Relaxed structures from a DFT study of AlCl2 adsorbed on Rh(111)

They can include metastable forms and reference structures, such as a clean host or a free molecule. Learned potentials proposed many of the starting structures, and made any amorphous part.

A slab (AlCl2Rh64), relaxed in rev-vdW-DF2 with the first 32 atoms held:
67
Lattice="10.7803 0 0 -5.3901 9.336 0 0 0 22.5" pbc="T T F"
Rh 0 1.556 6
Rh 2.695 1.556 6
Rh 5.39 1.556 6
Rh 8.085 1.556 6
Rh -1.347 3.89 6
Rh 1.347 3.89 6
Rh 4.043 3.89 6
Rh 6.738 3.89 6
Rh -2.695 6.224 6
Rh 0 6.224 6
Rh 2.695 6.224 6
Rh 5.39 6.224 6
Rh -4.043 8.558 6
Rh -1.348 8.558 6
Rh 1.348 8.558 6
Rh 4.043 8.558 6
Rh 1.347 0.778 8.2
Rh 4.043 0.778 8.2
Rh 6.738 0.778 8.2
Rh 9.433 0.778 8.2
Rh 0 3.112 8.2
Rh 2.695 3.112 8.2
Rh 5.39 3.112 8.2
Rh 8.085 3.112 8.2
Rh -1.347 5.446 8.2
Rh 1.347 5.446 8.2
Rh 4.043 5.446 8.2
Rh 6.738 5.446 8.2
Rh -2.695 7.78 8.2
Rh 0 7.78 8.2
Rh 2.695 7.78 8.2
Rh 5.39 7.78 8.2
Rh 2.69 0.011 10.37
Rh 5.387 0.002 10.368
Rh 8.08 0 10.361
Rh 10.773 0.003 10.367
Rh -1.351 2.339 10.365
Rh 1.348 2.337 10.361
Rh 4.032 2.336 10.359
Rh 6.73 2.339 10.364
Rh -0.005 4.678 10.353
Rh 2.689 4.672 10.396
Rh 5.384 4.678 10.353
Rh 8.08 4.671 10.37
Rh -1.349 7.005 10.368
Rh 1.351 6.995 10.386
Rh 4.028 6.994 10.388
Rh 6.727 7.004 10.369
Rh -0.012 1.561 12.536
Rh 2.687 1.559 12.55
Rh 5.382 1.559 12.533
Rh 8.078 1.56 12.526
Rh -1.359 3.891 12.531
Rh 1.29 3.878 12.549
Rh 6.733 3.894 12.533
Rh -2.705 6.23 12.531
Rh -0.032 6.23 12.53
Rh 5.402 6.228 12.53
Rh -4.048 8.564 12.531
Rh -1.36 8.569 12.533
Rh 1.331 8.578 12.527
Rh 4.042 8.576 12.524
Rh 4.086 3.873 12.55
Rh 2.686 6.248 12.634
Al 2.69 4.076 14.562
Cl 2.662 6.273 15.091
Cl 2.694 2.923 16.329

A slab (AlCl2Rh64), relaxed in rev-vdW-DF2 with the first 32 atoms held:
67
Lattice="10.7803 0 0 -5.3901 9.336 0 0 0 22.5" pbc="T T F"
Rh 0 1.556 6
Rh 2.695 1.556 6
Rh 5.39 1.556 6
Rh 8.085 1.556 6
Rh -1.347 3.89 6
Rh 1.347 3.89 6
Rh 4.043 3.89 6
Rh 6.738 3.89 6
Rh -2.695 6.224 6
Rh 0 6.224 6
Rh 2.695 6.224 6
Rh 5.39 6.224 6
Rh -4.043 8.558 6
Rh -1.348 8.558 6
Rh 1.348 8.558 6
Rh 4.043 8.558 6
Rh 1.347 0.778 8.2
Rh 4.043 0.778 8.2
Rh 6.738 0.778 8.2
Rh 9.433 0.778 8.2
Rh 0 3.112 8.2
Rh 2.695 3.112 8.2
Rh 5.39 3.112 8.2
Rh 8.085 3.112 8.2
Rh -1.347 5.446 8.2
Rh 1.347 5.446 8.2
Rh 4.043 5.446 8.2
Rh 6.738 5.446 8.2
Rh -2.695 7.78 8.2
Rh 0 7.78 8.2
Rh 2.695 7.78 8.2
Rh 5.39 7.78 8.2
Rh 1.335 2.341 10.345
Rh -1.354 6.997 10.345
Rh 0.002 0.003 10.369
Rh 2.696 0.008 10.377
Rh 5.382 0.014 10.384
Rh 8.076 0.005 10.367
Rh 4.044 2.329 10.386
Rh 6.724 2.333 10.383
Rh 9.426 2.337 10.37
Rh -0.005 4.672 10.369
Rh 2.694 4.666 10.365
Rh 5.383 4.668 10.367
Rh 8.079 4.673 10.369
Rh -4.044 7.012 10.371
Rh 1.339 7.01 10.365
Rh 4.038 7.007 10.364
Rh -0.01 1.566 12.53
Rh 2.652 1.592 12.548
Rh 8.094 1.56 12.53
Rh -1.354 3.898 12.534
Rh 1.338 3.898 12.53
Rh 4.026 3.917 12.536
Rh 6.738 3.908 12.525
Rh -2.699 6.228 12.533
Rh -0.009 6.228 12.531
Rh 2.689 6.23 12.525
Rh 5.384 6.234 12.531
Rh -1.341 8.524 12.544
Rh 1.354 8.548 12.534
Rh 4.043 8.562 12.531
Rh 5.397 1.567 12.629
Rh -4.053 8.564 12.561
Al 3.464 0.451 14.568
Cl 5.361 1.566 15.092
Cl -2.938 9.205 16.324

A slab (AlCl2Rh64), relaxed in rev-vdW-DF2 with the first 32 atoms held:
67
Lattice="10.7803 0 0 -5.3901 9.336 0 0 0 22.5" pbc="T T F"
Rh 0 1.556 6
Rh 2.695 1.556 6
Rh 5.39 1.556 6
Rh 8.085 1.556 6
Rh -1.347 3.89 6
Rh 1.347 3.89 6
Rh 4.043 3.89 6
Rh 6.738 3.89 6
Rh -2.695 6.224 6
Rh 0 6.224 6
Rh 2.695 6.224 6
Rh 5.39 6.224 6
Rh -4.043 8.558 6
Rh -1.348 8.558 6
Rh 1.348 8.558 6
Rh 4.043 8.558 6
Rh 1.347 0.778 8.2
Rh 4.043 0.778 8.2
Rh 6.738 0.778 8.2
Rh 9.433 0.778 8.2
Rh 0 3.112 8.2
Rh 2.695 3.112 8.2
Rh 5.39 3.112 8.2
Rh 8.085 3.112 8.2
Rh -1.347 5.446 8.2
Rh 1.347 5.446 8.2
Rh 4.043 5.446 8.2
Rh 6.738 5.446 8.2
Rh -2.695 7.78 8.2
Rh 0 7.78 8.2
Rh 2.695 7.78 8.2
Rh 5.39 7.78 8.2
Rh 4.046 7.004 10.35
Rh 2.69 0.01 10.378
Rh 5.388 0.011 10.373
Rh 8.08 0.003 10.361
Rh 10.777 0.003 10.366
Rh -1.351 2.338 10.363
Rh 1.361 2.327 10.372
Rh 4.032 2.342 10.361
Rh 6.722 2.333 10.374
Rh 0.001 4.673 10.354
Rh 2.698 4.667 10.399
Rh 5.365 4.668 10.385
Rh 8.075 4.667 10.362
Rh -1.346 7.005 10.367
Rh 1.34 7.002 10.362
Rh 6.728 7.003 10.367
Rh -0.023 1.554 12.532
Rh 8.088 1.561 12.526
Rh -1.367 3.897 12.528
Rh 6.749 3.913 12.524
Rh -2.705 6.225 12.528
Rh -0.014 6.228 12.544
Rh 5.389 6.245 12.533
Rh 2.696 6.311 12.535
Rh -1.352 8.529 12.52
Rh -4.056 8.554 12.53
Rh 1.344 8.568 12.53
Rh 4.04 8.572 12.531
Rh 2.662 1.545 12.574
Rh 5.411 1.548 12.57
Rh 1.266 3.867 12.553
Rh 4.038 3.905 12.679
Al 2.359 4.929 14.442
Cl 4.113 2.187 14.467
Cl 2.355 4.9 16.538
